Relaxed structures from a DFT study of gaseous WO(OH); name: hydroxooxotungsten

They can include metastable forms and fragments. An ion may have rearranged or come apart. Learned potentials proposed many of the starting structures.

The neutral form of WO(OH) (1 H, 2 O and 1 W atoms, quartet), relaxed in ωB97X-D3(BJ):
4
pbc="F F F"
W -0.286 -0.253 -0.795
O -0.663 0.916 -1.969
O 0.328 -0.55 0.983
H 0.62 -0.114 1.781

The cation of WO(OH) (1 H, 2 O and 1 W atoms, charge +1, triplet), relaxed in ωB97X-D3(BJ):
4
pbc="F F F"
W -0.953 0.449 0.083
O -0.974 -0.119 1.632
O 0.536 0.06 -0.882
H 1.39 -0.39 -0.833

The anion of WO(OH) (1 H, 2 O and 1 W atoms, charge -1, triplet), relaxed in ωB97X-D3(BJ):
4
pbc="F F F"
W -0.677 0.33 0.364
O -1.307 0.046 1.95
O 0.598 0.075 -1.095
H 1.385 -0.451 -1.219
